Relaxed structures from a DFT study of an adlayer of EtCp on Ni(111)

They can include metastable forms and reference structures, such as a clean host or a free molecule. Learned potentials proposed many of the starting structures, and made any amorphous part.

A slab (C7H9Ni100, net moment 62.8 μB), relaxed in rev-vdW-DF2 with the first 50 atoms held:
116
Lattice="12.3637 0 0 -6.1818 10.7072 0 0 0 25" pbc="T T F"
Ni 0 0 6
Ni 2.473 0 6
Ni 4.946 0 6
Ni 7.418 0 6
Ni 9.891 0 6
Ni -1.236 2.141 6
Ni 1.236 2.141 6
Ni 3.709 2.141 6
Ni 6.182 2.141 6
Ni 8.655 2.141 6
Ni -2.473 4.283 6
Ni 0 4.283 6
Ni 2.473 4.283 6
Ni 4.946 4.283 6
Ni 7.418 4.283 6
Ni -3.709 6.424 6
Ni -1.236 6.424 6
Ni 1.236 6.424 6
Ni 3.709 6.424 6
Ni 6.182 6.424 6
Ni -4.946 8.566 6
Ni -2.473 8.566 6
Ni 0 8.566 6
Ni 2.473 8.566 6
Ni 4.946 8.566 6
Ni 0 1.428 8.019
Ni 2.473 1.428 8.019
Ni 4.946 1.428 8.019
Ni 7.418 1.428 8.019
Ni 9.891 1.428 8.019
Ni -1.236 3.569 8.019
Ni 1.236 3.569 8.019
Ni 3.709 3.569 8.019
Ni 6.182 3.569 8.019
Ni 8.655 3.569 8.019
Ni -2.473 5.71 8.019
Ni 0 5.71 8.019
Ni 2.473 5.71 8.019
Ni 4.946 5.71 8.019
Ni 7.418 5.71 8.019
Ni -3.709 7.852 8.019
Ni -1.236 7.852 8.019
Ni 1.236 7.852 8.019
Ni 3.709 7.852 8.019
Ni 6.182 7.852 8.019
Ni -4.946 9.993 8.019
Ni -2.473 9.993 8.019
Ni 0 9.993 8.019
Ni 2.473 9.993 8.019
Ni 4.946 9.993 8.019
Ni 1.238 0.723 10.035
Ni 3.707 0.713 10.026
Ni 6.182 0.714 10.032
Ni 8.658 0.714 10.031
Ni 11.132 0.715 10.028
Ni 0.005 2.869 10.046
Ni 2.472 2.871 10.046
Ni 4.945 2.856 10.024
Ni 7.42 2.858 10.031
Ni 9.896 2.857 10.027
Ni -1.22 4.993 10.047
Ni 6.18 4.998 10.028
Ni 8.657 4.999 10.028
Ni -2.464 7.133 10.037
Ni 0.011 7.129 10.043
Ni 2.458 7.127 10.049
Ni 4.933 7.13 10.039
Ni 7.418 7.138 10.03
Ni -3.711 9.278 10.029
Ni -1.239 9.278 10.025
Ni 1.238 9.279 10.024
Ni 3.711 9.277 10.027
Ni 6.183 9.277 10.029
Ni 1.237 4.996 10.06
Ni 3.691 4.988 10.052
Ni 4.944 0.004 12.03
Ni 7.418 0.013 12.03
Ni 9.889 0.003 12.027
Ni 1.24 2.114 12.023
Ni 3.732 2.116 12.009
Ni 6.189 2.141 12.03
Ni 8.648 2.143 12.027
Ni 11.113 2.127 12.019
Ni 4.974 4.275 12.012
Ni 7.419 4.286 12.032
Ni 9.869 4.286 12.015
Ni -1.259 6.446 12.028
Ni 3.722 6.437 12.03
Ni 6.186 6.428 12.029
Ni 8.647 6.429 12.03
Ni -2.482 8.576 12.029
Ni -0.013 8.607 12.007
Ni 2.479 8.602 12.011
Ni 4.948 8.573 12.029
Ni 7.415 8.566 12.03
Ni -3.708 10.699 12.029
Ni 6.182 10.699 12.024
Ni -0.033 4.266 12.143
Ni 1.22 6.477 12.141
Ni 2.501 4.247 12.16
C 0.499 5.952 14.02
C 1.913 6.252 14.046
C 1.662 3.91 14.056
C 0.305 4.489 14.096
C 2.64 4.974 14.061
H 11.092 2.02 14.193
H 1.876 2.907 14.433
H -0.261 6.639 14.403
H 3.648 4.872 14.467
H 2.333 7.174 14.452
H -1.726 4.433 14.788
C -0.759 3.969 15.049
C -0.917 2.458 15.15
H 0.023 1.951 15.411
H 10.697 2.2 15.912
H -0.493 4.361 16.052

A slab (C7H9Ni100, net moment 62.9 μB), relaxed in rev-vdW-DF2 with the first 50 atoms held:
116
Lattice="12.3637 0 0 -6.1818 10.7072 0 0 0 25" pbc="T T F"
Ni 0 0 6
Ni 2.473 0 6
Ni 4.946 0 6
Ni 7.418 0 6
Ni 9.891 0 6
Ni -1.236 2.141 6
Ni 1.236 2.141 6
Ni 3.709 2.141 6
Ni 6.182 2.141 6
Ni 8.655 2.141 6
Ni -2.473 4.283 6
Ni 0 4.283 6
Ni 2.473 4.283 6
Ni 4.946 4.283 6
Ni 7.418 4.283 6
Ni -3.709 6.424 6
Ni -1.236 6.424 6
Ni 1.236 6.424 6
Ni 3.709 6.424 6
Ni 6.182 6.424 6
Ni -4.946 8.566 6
Ni -2.473 8.566 6
Ni 0 8.566 6
Ni 2.473 8.566 6
Ni 4.946 8.566 6
Ni 0 1.428 8.019
Ni 2.473 1.428 8.019
Ni 4.946 1.428 8.019
Ni 7.418 1.428 8.019
Ni 9.891 1.428 8.019
Ni -1.236 3.569 8.019
Ni 1.236 3.569 8.019
Ni 3.709 3.569 8.019
Ni 6.182 3.569 8.019
Ni 8.655 3.569 8.019
Ni -2.473 5.71 8.019
Ni 0 5.71 8.019
Ni 2.473 5.71 8.019
Ni 4.946 5.71 8.019
Ni 7.418 5.71 8.019
Ni -3.709 7.852 8.019
Ni -1.236 7.852 8.019
Ni 1.236 7.852 8.019
Ni 3.709 7.852 8.019
Ni 6.182 7.852 8.019
Ni -4.946 9.993 8.019
Ni -2.473 9.993 8.019
Ni 0 9.993 8.019
Ni 2.473 9.993 8.019
Ni 4.946 9.993 8.019
Ni 1.238 0.716 10.028
Ni 3.723 0.711 10.042
Ni 11.126 0.716 10.028
Ni 4.957 2.846 10.045
Ni 9.88 2.848 10.039
Ni 0 2.856 10.03
Ni 2.482 2.85 10.038
Ni -1.235 4.995 10.031
Ni 1.236 4.995 10.03
Ni 3.708 4.994 10.026
Ni 6.183 4.995 10.025
Ni 8.656 4.993 10.029
Ni -2.469 7.137 10.028
Ni 0.001 7.147 10.037
Ni 2.471 7.137 10.026
Ni 4.946 7.137 10.032
Ni 7.422 7.137 10.032
Ni -3.705 9.281 10.025
Ni -1.232 9.292 10.042
Ni 1.235 9.295 10.047
Ni 3.71 9.28 10.025
Ni 6.184 9.281 10.032
Ni 6.184 0.715 10.055
Ni 8.637 0.705 10.052
Ni 7.402 2.843 10.052
Ni 0.002 0.003 12.031
Ni -1.231 2.145 12.029
Ni 1.23 2.145 12.03
Ni 3.687 2.162 12.031
Ni 8.671 2.153 12.028
Ni -2.47 4.289 12.03
Ni -0.002 4.284 12.03
Ni 2.465 4.292 12.029
Ni 4.934 4.322 12.009
Ni 7.424 4.315 12.015
Ni -3.709 6.427 12.033
Ni -1.238 6.419 12.031
Ni 1.238 6.416 12.029
Ni 3.709 6.427 12.03
Ni 6.183 6.435 12.031
Ni -2.486 8.548 12.013
Ni 0.005 8.538 12.027
Ni 2.498 8.54 12.009
Ni 4.954 8.564 12.03
Ni 7.415 8.566 12.029
Ni -3.731 10.706 12.012
Ni 3.739 10.699 12.012
Ni -1.267 10.688 12.112
Ni 6.166 2.188 12.15
Ni 1.268 10.676 12.158
C 5.374 1.595 14.028
C 0.421 10.299 14.039
C 5.23 0.13 14.066
C 7.545 0.686 14.07
C 6.777 1.94 14.069
H 4.583 2.257 14.393
H 0.65 9.298 14.415
H 8.554 0.613 14.482
H 7.166 2.87 14.488
H -2.095 9.112 14.658
H -3.005 10.627 14.674
C -2.023 10.184 14.916
C -1.73 10.342 16.416
H 4.498 0.697 16.701
H -0.77 9.877 16.684
H -2.519 9.864 17.013

A slab (C7H9Ni100, net moment 62.9 μB), relaxed in rev-vdW-DF2 with the first 50 atoms held:
116
Lattice="12.3637 0 0 -6.1818 10.7072 0 0 0 25" pbc="T T F"
Ni 0 0 6
Ni 2.473 0 6
Ni 4.946 0 6
Ni 7.418 0 6
Ni 9.891 0 6
Ni -1.236 2.141 6
Ni 1.236 2.141 6
Ni 3.709 2.141 6
Ni 6.182 2.141 6
Ni 8.655 2.141 6
Ni -2.473 4.283 6
Ni 0 4.283 6
Ni 2.473 4.283 6
Ni 4.946 4.283 6
Ni 7.418 4.283 6
Ni -3.709 6.424 6
Ni -1.236 6.424 6
Ni 1.236 6.424 6
Ni 3.709 6.424 6
Ni 6.182 6.424 6
Ni -4.946 8.566 6
Ni -2.473 8.566 6
Ni 0 8.566 6
Ni 2.473 8.566 6
Ni 4.946 8.566 6
Ni 0 1.428 8.019
Ni 2.473 1.428 8.019
Ni 4.946 1.428 8.019
Ni 7.418 1.428 8.019
Ni 9.891 1.428 8.019
Ni -1.236 3.569 8.019
Ni 1.236 3.569 8.019
Ni 3.709 3.569 8.019
Ni 6.182 3.569 8.019
Ni 8.655 3.569 8.019
Ni -2.473 5.71 8.019
Ni 0 5.71 8.019
Ni 2.473 5.71 8.019
Ni 4.946 5.71 8.019
Ni 7.418 5.71 8.019
Ni -3.709 7.852 8.019
Ni -1.236 7.852 8.019
Ni 1.236 7.852 8.019
Ni 3.709 7.852 8.019
Ni 6.182 7.852 8.019
Ni -4.946 9.993 8.019
Ni -2.473 9.993 8.019
Ni 0 9.993 8.019
Ni 2.473 9.993 8.019
Ni 4.946 9.993 8.019
Ni 1.237 0.714 10.023
Ni 3.711 0.714 10.027
Ni 6.18 0.713 10.031
Ni 8.65 0.712 10.027
Ni 11.126 0.709 10.025
Ni 0 2.855 10.031
Ni 2.476 2.857 10.033
Ni 4.95 2.858 10.031
Ni 7.417 2.864 10.037
Ni 9.889 2.85 10.023
Ni -1.236 4.997 10.023
Ni 1.239 4.999 10.033
Ni 3.714 4.999 10.028
Ni 6.187 5.013 10.047
Ni 8.653 5.005 10.036
Ni -2.487 7.133 10.049
Ni -0.001 7.14 10.029
Ni 2.477 7.14 10.03
Ni 4.961 7.134 10.043
Ni -1.254 9.271 10.047
Ni 1.232 9.28 10.03
Ni 3.713 9.276 10.028
Ni 7.424 7.139 10.06
Ni -3.72 9.27 10.051
Ni 6.201 9.267 10.053
Ni -0.013 0.038 12.009
Ni 2.475 0.043 12.008
Ni 4.945 0.01 12.029
Ni 7.412 0.001 12.03
Ni 9.878 0.009 12.022
Ni -1.237 2.142 12.028
Ni 6.177 2.139 12.032
Ni 8.653 2.131 12.028
Ni 1.236 2.156 12.03
Ni 3.709 2.151 12.033
Ni -2.448 4.247 12.001
Ni 0.008 4.282 12.029
Ni 2.471 4.287 12.032
Ni 4.933 4.277 12.021
Ni 7.418 4.254 12.027
Ni -1.205 6.417 12.011
Ni 1.239 6.428 12.032
Ni 3.693 6.425 12.022
Ni -0.003 8.571 12.03
Ni 2.459 8.571 12.028
Ni 4.911 8.585 12.008
Ni -3.671 6.368 12.122
Ni 6.156 6.434 12.133
Ni -2.48 8.583 12.057
Ni -4.962 8.619 12.178
C 7.873 6.014 14.022
C -3.389 6.95 14.034
C -3.956 8.305 14.045
C 6.618 6.769 14.055
C 6.963 8.201 14.127
H 7.949 4.98 14.366
H -2.395 6.722 14.422
H -3.41 9.164 14.445
H 5.736 6.38 14.575
H 5.049 9.081 14.567
H 6.4 10.219 14.624
C 6.103 9.187 14.881
C 6.216 8.974 16.399
H 5.895 7.961 16.683
H -5.111 9.111 16.74
H 5.582 9.694 16.935

A slab (C7H9Ni100, net moment 62.8 μB), relaxed in rev-vdW-DF2 with the first 50 atoms held:
116
Lattice="12.3637 0 0 -6.1818 10.7072 0 0 0 25" pbc="T T F"
Ni 0 0 6
Ni 2.473 0 6
Ni 4.946 0 6
Ni 7.418 0 6
Ni 9.891 0 6
Ni -1.236 2.141 6
Ni 1.236 2.141 6
Ni 3.709 2.141 6
Ni 6.182 2.141 6
Ni 8.655 2.141 6
Ni -2.473 4.283 6
Ni 0 4.283 6
Ni 2.473 4.283 6
Ni 4.946 4.283 6
Ni 7.418 4.283 6
Ni -3.709 6.424 6
Ni -1.236 6.424 6
Ni 1.236 6.424 6
Ni 3.709 6.424 6
Ni 6.182 6.424 6
Ni -4.946 8.566 6
Ni -2.473 8.566 6
Ni 0 8.566 6
Ni 2.473 8.566 6
Ni 4.946 8.566 6
Ni 0 1.428 8.019
Ni 2.473 1.428 8.019
Ni 4.946 1.428 8.019
Ni 7.418 1.428 8.019
Ni 9.891 1.428 8.019
Ni -1.236 3.569 8.019
Ni 1.236 3.569 8.019
Ni 3.709 3.569 8.019
Ni 6.182 3.569 8.019
Ni 8.655 3.569 8.019
Ni -2.473 5.71 8.019
Ni 0 5.71 8.019
Ni 2.473 5.71 8.019
Ni 4.946 5.71 8.019
Ni 7.418 5.71 8.019
Ni -3.709 7.852 8.019
Ni -1.236 7.852 8.019
Ni 1.236 7.852 8.019
Ni 3.709 7.852 8.019
Ni 6.182 7.852 8.019
Ni -4.946 9.993 8.019
Ni -2.473 9.993 8.019
Ni 0 9.993 8.019
Ni 2.473 9.993 8.019
Ni 4.946 9.993 8.019
Ni 1.237 0.723 10.036
Ni 3.707 0.713 10.026
Ni 6.182 0.714 10.032
Ni 8.657 0.714 10.031
Ni 11.131 0.715 10.028
Ni 0.005 2.869 10.046
Ni 2.471 2.871 10.046
Ni 4.945 2.856 10.025
Ni 7.419 2.858 10.031
Ni 9.896 2.857 10.027
Ni -1.22 4.993 10.047
Ni 6.18 4.998 10.028
Ni 8.657 4.999 10.028
Ni -2.464 7.133 10.037
Ni 0.011 7.129 10.044
Ni 2.458 7.127 10.049
Ni 4.933 7.13 10.039
Ni 7.418 7.138 10.03
Ni -3.711 9.278 10.029
Ni -1.239 9.278 10.025
Ni 1.237 9.279 10.024
Ni 3.711 9.277 10.027
Ni 6.182 9.277 10.029
Ni 1.236 4.996 10.06
Ni 3.69 4.988 10.053
Ni 4.944 0.004 12.03
Ni 7.417 0.013 12.03
Ni 9.889 0.003 12.027
Ni 1.24 2.114 12.025
Ni 3.731 2.116 12.009
Ni 6.188 2.141 12.03
Ni 8.647 2.143 12.026
Ni 11.112 2.127 12.019
Ni 4.973 4.275 12.012
Ni 7.418 4.286 12.032
Ni 9.868 4.286 12.014
Ni -1.259 6.446 12.028
Ni 3.721 6.437 12.029
Ni 6.185 6.429 12.029
Ni 8.647 6.429 12.03
Ni -2.482 8.576 12.029
Ni -0.013 8.607 12.007
Ni 2.479 8.602 12.011
Ni 4.948 8.573 12.029
Ni 7.415 8.566 12.03
Ni -3.709 10.699 12.029
Ni 6.181 10.699 12.025
Ni -0.036 4.267 12.142
Ni 1.22 6.477 12.142
Ni 2.499 4.248 12.16
C 0.496 5.957 14.021
C 1.912 6.243 14.048
C 1.639 3.905 14.055
C 0.288 4.496 14.096
C 2.627 4.959 14.064
H 11.051 2.041 14.194
H 1.843 2.898 14.429
H -0.259 6.651 14.403
H 3.633 4.848 14.473
H 2.341 7.161 14.454
H -1.745 4.458 14.781
C -0.782 3.986 15.046
C -0.954 2.478 15.15
H -0.018 1.963 15.412
H 10.657 2.226 15.911
H -0.517 4.378 16.05

A slab (C7H9Ni100, net moment 62.9 μB), relaxed in rev-vdW-DF2 with the first 50 atoms held:
116
Lattice="12.3637 0 0 -6.1818 10.7072 0 0 0 25" pbc="T T F"
Ni 0 0 6
Ni 2.473 0 6
Ni 4.946 0 6
Ni 7.418 0 6
Ni 9.891 0 6
Ni -1.236 2.141 6
Ni 1.236 2.141 6
Ni 3.709 2.141 6
Ni 6.182 2.141 6
Ni 8.655 2.141 6
Ni -2.473 4.283 6
Ni 0 4.283 6
Ni 2.473 4.283 6
Ni 4.946 4.283 6
Ni 7.418 4.283 6
Ni -3.709 6.424 6
Ni -1.236 6.424 6
Ni 1.236 6.424 6
Ni 3.709 6.424 6
Ni 6.182 6.424 6
Ni -4.946 8.566 6
Ni -2.473 8.566 6
Ni 0 8.566 6
Ni 2.473 8.566 6
Ni 4.946 8.566 6
Ni 0 1.428 8.019
Ni 2.473 1.428 8.019
Ni 4.946 1.428 8.019
Ni 7.418 1.428 8.019
Ni 9.891 1.428 8.019
Ni -1.236 3.569 8.019
Ni 1.236 3.569 8.019
Ni 3.709 3.569 8.019
Ni 6.182 3.569 8.019
Ni 8.655 3.569 8.019
Ni -2.473 5.71 8.019
Ni 0 5.71 8.019
Ni 2.473 5.71 8.019
Ni 4.946 5.71 8.019
Ni 7.418 5.71 8.019
Ni -3.709 7.852 8.019
Ni -1.236 7.852 8.019
Ni 1.236 7.852 8.019
Ni 3.709 7.852 8.019
Ni 6.182 7.852 8.019
Ni -4.946 9.993 8.019
Ni -2.473 9.993 8.019
Ni 0 9.993 8.019
Ni 2.473 9.993 8.019
Ni 4.946 9.993 8.019
Ni 3.698 0.711 10.036
Ni 6.18 0.715 10.03
Ni 8.66 0.713 10.028
Ni 2.462 2.849 10.037
Ni 9.905 2.846 10.042
Ni 4.945 2.853 10.028
Ni 7.423 2.854 10.028
Ni -1.231 4.99 10.034
Ni 1.235 4.992 10.027
Ni 3.714 4.994 10.022
Ni 6.186 4.994 10.027
Ni 8.658 4.993 10.028
Ni -2.473 7.136 10.031
Ni 0.001 7.137 10.032
Ni 2.476 7.135 10.028
Ni 4.951 7.139 10.023
Ni 7.419 7.141 10.027
Ni -3.711 9.287 10.033
Ni -1.237 9.28 10.031
Ni 1.236 9.28 10.03
Ni 3.713 9.279 10.026
Ni 1.223 0.72 10.067
Ni 11.144 0.711 10.069
Ni 0.002 2.843 10.052
Ni 6.183 9.301 10.057
Ni 6.183 2.142 12.03
Ni 8.637 2.144 12.018
Ni 3.737 2.155 12.009
Ni 0.001 4.314 12.027
Ni 2.501 4.316 12.004
Ni 4.955 4.288 12.028
Ni 7.416 4.283 12.029
Ni 9.877 4.296 12.018
Ni -1.239 6.431 12.031
Ni 1.236 6.436 12.028
Ni 3.709 6.425 12.024
Ni 6.184 6.412 12.022
Ni 8.655 6.422 12.03
Ni 4.936 8.534 12.011
Ni 7.423 8.535 12.012
Ni -2.469 8.561 12.026
Ni -0.004 8.567 12.033
Ni 2.459 8.559 12.021
Ni -3.703 10.694 12.039
Ni -1.235 10.705 12.027
Ni 1.225 10.705 12.028
Ni 3.675 10.691 12.014
Ni 1.268 2.189 12.127
Ni 11.098 2.151 12.117
Ni 6.164 10.666 12.222
C 0.455 2.584 14.015
C 0.843 0.267 14.116
C 1.495 1.582 14.05
C -0.842 1.906 14.05
C 11.778 0.46 14.18
H 5.213 8.312 14.236
H 2.502 1.757 14.434
H 0.591 3.615 14.353
H 3.631 10.321 14.447
H -4.831 10.092 14.511
H 10.663 2.361 14.556
C 4.622 10.297 14.943
C 5.046 8.857 15.187
H 4.265 8.311 15.736
H 5.98 8.794 15.766
H 10.649 0.089 15.92

A slab (C14H18Ni100, net moment 61.4 μB), relaxed in rev-vdW-DF2 with the first 50 atoms held:
132
Lattice="12.3637 0 0 -6.1818 10.7072 0 0 0 25" pbc="T T F"
Ni 0 0 6
Ni 2.473 0 6
Ni 4.946 0 6
Ni 7.418 0 6
Ni 9.891 0 6
Ni -1.236 2.141 6
Ni 1.236 2.141 6
Ni 3.709 2.141 6
Ni 6.182 2.141 6
Ni 8.655 2.141 6
Ni -2.473 4.283 6
Ni 0 4.283 6
Ni 2.473 4.283 6
Ni 4.946 4.283 6
Ni 7.418 4.283 6
Ni -3.709 6.424 6
Ni -1.236 6.424 6
Ni 1.236 6.424 6
Ni 3.709 6.424 6
Ni 6.182 6.424 6
Ni -4.946 8.566 6
Ni -2.473 8.566 6
Ni 0 8.566 6
Ni 2.473 8.566 6
Ni 4.946 8.566 6
Ni 0 1.428 8.019
Ni 2.473 1.428 8.019
Ni 4.946 1.428 8.019
Ni 7.418 1.428 8.019
Ni 9.891 1.428 8.019
Ni -1.236 3.569 8.019
Ni 1.236 3.569 8.019
Ni 3.709 3.569 8.019
Ni 6.182 3.569 8.019
Ni 8.655 3.569 8.019
Ni -2.473 5.71 8.019
Ni 0 5.71 8.019
Ni 2.473 5.71 8.019
Ni 4.946 5.71 8.019
Ni 7.418 5.71 8.019
Ni -3.709 7.852 8.019
Ni -1.236 7.852 8.019
Ni 1.236 7.852 8.019
Ni 3.709 7.852 8.019
Ni 6.182 7.852 8.019
Ni -4.946 9.993 8.019
Ni -2.473 9.993 8.019
Ni 0 9.993 8.019
Ni 2.473 9.993 8.019
Ni 4.946 9.993 8.019
Ni 1.234 0.71 10.018
Ni 3.711 0.712 10.025
Ni 6.183 0.712 10.027
Ni 8.655 0.712 10.022
Ni 11.126 0.726 10.03
Ni -0.001 2.871 10.045
Ni 2.476 2.854 10.014
Ni 4.946 2.87 10.035
Ni 7.416 2.856 10.017
Ni 1.224 4.99 10.031
Ni 3.712 5.019 10.038
Ni 6.181 5.02 10.044
Ni 8.669 4.989 10.038
Ni -2.463 7.129 10.036
Ni -0.014 7.13 10.038
Ni 2.477 7.128 10.045
Ni 7.41 7.126 10.046
Ni -3.718 9.271 10.026
Ni -1.237 9.278 10.02
Ni 1.245 9.272 10.031
Ni 3.721 9.268 10.043
Ni 6.169 9.269 10.038
Ni 9.89 2.874 10.051
Ni -1.237 4.996 10.063
Ni 4.945 7.14 10.059
Ni 0.006 0.014 12.007
Ni 2.48 0 12.019
Ni 4.945 0.003 12.026
Ni 7.409 -0.001 12.031
Ni 9.876 0.013 12.011
Ni 1.263 2.115 12.003
Ni 3.715 2.126 12.026
Ni 6.173 2.128 12.027
Ni 8.626 2.116 12.012
Ni 11.123 2.129 12.023
Ni 2.488 4.246 11.982
Ni 7.403 4.25 11.99
Ni 4.944 4.261 12.023
Ni -3.701 6.429 11.995
Ni 1.216 6.426 11.996
Ni -4.928 8.581 12.012
Ni -2.471 8.586 12.009
Ni -0.005 8.585 12.012
Ni 2.447 8.578 12.024
Ni 0.047 4.263 12.144
Ni 3.664 6.415 12.142
Ni 4.943 8.608 12.144
Ni 9.846 4.27 12.171
Ni 6.216 6.42 12.163
Ni -1.241 6.458 12.152
C -0.473 3.749 14.046
C -0.034 5.127 14.02
C 4.19 5.925 14.046
C 3.744 7.3 14.018
C -1.942 3.751 14.069
C -2.381 5.126 14.073
C 5.661 5.934 14.063
C -1.209 6.022 14.102
C 6.093 7.312 14.057
C 4.915 8.2 14.094
H 0.113 0.057 14.221
H -2.709 8.486 14.276
H 0.123 2.925 14.443
H 3.607 5.093 14.448
H 0.937 5.447 14.408
H 2.77 7.623 14.399
H 7.067 7.636 14.43
H 9.833 2.921 14.465
H 6.247 5.105 14.465
H 9.007 5.437 14.454
H -0.288 7.854 14.743
H 3.952 9.986 14.79
C -1.122 7.202 15.059
C 4.83 9.373 15.06
C -2.385 8.035 15.236
C 6.064 10.257 15.18
H -5.401 9.688 15.467
H -3.221 7.432 15.625
H 12.087 0.332 15.938
H -2.209 8.861 15.94
H -0.834 6.788 16.048
H 4.61 8.941 16.058

A slab (C14H18Ni100, net moment 61.4 μB), relaxed in rev-vdW-DF2 with the first 50 atoms held:
132
Lattice="12.3637 0 0 -6.1818 10.7072 0 0 0 25" pbc="T T F"
Ni 0 0 6
Ni 2.473 0 6
Ni 4.946 0 6
Ni 7.418 0 6
Ni 9.891 0 6
Ni -1.236 2.141 6
Ni 1.236 2.141 6
Ni 3.709 2.141 6
Ni 6.182 2.141 6
Ni 8.655 2.141 6
Ni -2.473 4.283 6
Ni 0 4.283 6
Ni 2.473 4.283 6
Ni 4.946 4.283 6
Ni 7.418 4.283 6
Ni -3.709 6.424 6
Ni -1.236 6.424 6
Ni 1.236 6.424 6
Ni 3.709 6.424 6
Ni 6.182 6.424 6
Ni -4.946 8.566 6
Ni -2.473 8.566 6
Ni 0 8.566 6
Ni 2.473 8.566 6
Ni 4.946 8.566 6
Ni 0 1.428 8.019
Ni 2.473 1.428 8.019
Ni 4.946 1.428 8.019
Ni 7.418 1.428 8.019
Ni 9.891 1.428 8.019
Ni -1.236 3.569 8.019
Ni 1.236 3.569 8.019
Ni 3.709 3.569 8.019
Ni 6.182 3.569 8.019
Ni 8.655 3.569 8.019
Ni -2.473 5.71 8.019
Ni 0 5.71 8.019
Ni 2.473 5.71 8.019
Ni 4.946 5.71 8.019
Ni 7.418 5.71 8.019
Ni -3.709 7.852 8.019
Ni -1.236 7.852 8.019
Ni 1.236 7.852 8.019
Ni 3.709 7.852 8.019
Ni 6.182 7.852 8.019
Ni -4.946 9.993 8.019
Ni -2.473 9.993 8.019
Ni 0 9.993 8.019
Ni 2.473 9.993 8.019
Ni 4.946 9.993 8.019
Ni 1.251 0.709 10.036
Ni 8.649 0.715 10.018
Ni 11.132 0.716 10.018
Ni 0.012 2.849 10.036
Ni 2.485 2.846 10.033
Ni 7.402 2.846 10.032
Ni 4.932 2.852 10.048
Ni 9.89 2.854 10.027
Ni -1.237 4.995 10.024
Ni 1.235 4.996 10.012
Ni 3.715 5.01 10.03
Ni 6.183 5.013 10.044
Ni 8.655 4.993 10.02
Ni -2.474 7.146 10.022
Ni -0.002 7.143 10.017
Ni 2.487 7.135 10.038
Ni 7.404 7.129 10.048
Ni -3.719 9.285 10.044
Ni 1.246 9.276 10.024
Ni 3.722 9.274 10.038
Ni 6.17 9.271 10.043
Ni 3.712 0.714 10.064
Ni 6.159 0.704 10.053
Ni 4.95 7.141 10.056
Ni -1.239 9.305 10.056
Ni -0.012 0.03 11.995
Ni 7.441 0.001 12.005
Ni 9.881 0.044 12.004
Ni 6.2 2.138 12.028
Ni 8.661 2.147 12.027
Ni -1.24 2.155 12.029
Ni 1.217 2.163 12.029
Ni -2.465 4.279 12.028
Ni -0.01 4.291 12.024
Ni 2.448 4.308 11.981
Ni 4.96 4.286 11.999
Ni 7.447 4.261 12.01
Ni -3.678 6.402 12.007
Ni -1.232 6.413 12.019
Ni 1.217 6.42 12.003
Ni -2.468 8.532 12.007
Ni 0.021 8.543 12.003
Ni 2.464 8.582 12.021
Ni 7.423 8.555 12.015
Ni 3.693 2.187 12.131
Ni 3.687 6.412 12.117
Ni 4.927 8.621 12.14
Ni -3.727 10.678 12.112
Ni 6.217 6.396 12.176
Ni -1.203 10.667 12.24
C 2.853 0.146 14.046
C 2.87 1.612 13.997
C 4.126 8.047 14.016
C 5.095 0.857 14.133
C 4.246 2.055 14.056
C 5.418 6.086 14.062
C 4.026 6.579 14.07
C 6.325 7.211 14.072
C 5.517 8.438 14.06
C -1.93 10.397 14.188
H 2.019 2.218 14.325
H 0.386 8.683 14.275
H 3.314 8.689 14.371
H 6.112 0.89 14.527
H 4.562 3.016 14.464
H 5.687 5.105 14.461
H 7.338 7.17 14.478
H -2.118 8.268 14.48
H 5.868 9.386 14.473
H -4.13 10.321 14.57
H 2.919 4.838 14.688
H 1.978 6.325 14.671
C 2.969 5.914 14.929
C -1.634 9.135 14.971
C -0.165 8.824 15.227
H -0.064 7.895 15.806
H 0.334 9.633 15.783
H -2.15 9.251 15.946
C 3.243 6.107 16.429
H 4.215 5.678 16.715
H 3.256 7.176 16.693
H 2.464 5.617 17.031
